Relaxed surfaces of K2HfReO6 (Fm-3m)

Miller indices refer to the conventional cell with roughly a = 8.0 Å. A slab's termination, or an adsorbate's site, needn't be the most stable one. Unless it was free, the lattice is the bulk crystal's, which may come from another functional.

A (211) slab (7 Hf, 14 K, 42 O and 7 Re atoms), relaxed in r2SCAN+rVV10:
70
Lattice="5.6326 0 0 0 13.7969 0 0 0 27.0116" pbc="T T F"
O 0.085 3.948 7.205
K 5.576 1.416 7.474
O 0.989 10.677 7.735
K 0.134 8.198 8.259
O 3.18 1.489 8.673
O 2.921 8.067 8.812
Hf 0.051 4.682 8.868
Re 0.237 11.696 8.913
O 1.284 13.154 8.857
O 4.177 5.84 9.415
O 1.542 5.867 9.391
O 4.311 12.556 9.472
Hf 2.908 0.227 9.975
O 5.488 10.273 10.07
Re 2.867 6.993 10.202
K 2.86 10.355 10.218
O 0.054 3.305 10.293
K 2.87 3.502 10.251
O 1.495 8.009 11.026
O 1.42 1.198 11.127
O 4.207 7.967 11.097
O 4.359 1.164 11.199
O 2.847 5.794 11.783
Re 0.065 2.247 11.893
K 0.053 5.765 11.92
Hf 0.03 9.203 11.863
O 2.797 12.556 12.004
K 0.024 12.688 11.982
O 1.401 3.399 12.641
O 4.357 3.4 12.642
O 1.47 10.398 12.674
O 4.201 10.384 12.721
K 2.858 1.134 13.492
O 0.084 1.214 13.467
Hf 2.876 4.599 13.506
O 0.084 7.984 13.545
K 2.858 8.064 13.52
Re 2.841 11.497 13.506
O 1.47 12.597 14.338
O 4.201 12.611 14.291
O 1.401 5.799 14.371
O 4.357 5.798 14.37
K 0.024 10.307 15.03
O 2.797 10.439 15.007
K 0.053 3.432 15.092
Re 0.065 6.951 15.119
Hf 0.03 13.792 15.149
O 2.847 3.404 15.229
O 4.359 8.034 15.813
O 4.207 1.231 15.915
O 1.42 8 15.885
O 1.495 1.189 15.985
O 0.054 5.893 16.719
Re 2.867 2.205 16.81
K 2.87 5.696 16.761
K 2.86 12.64 16.793
O 5.488 12.722 16.941
Hf 2.908 8.971 17.036
O 4.311 10.439 17.54
O 1.542 3.331 17.621
O 4.177 3.358 17.597
Hf 0.051 4.516 18.144
Re 0.237 11.299 18.099
O 2.921 1.131 18.199
O 1.284 9.84 18.155
O 3.18 7.709 18.338
K 0.134 1 18.752
O 0.989 12.318 19.277
K 5.576 7.782 19.538
O 0.085 5.249 19.807
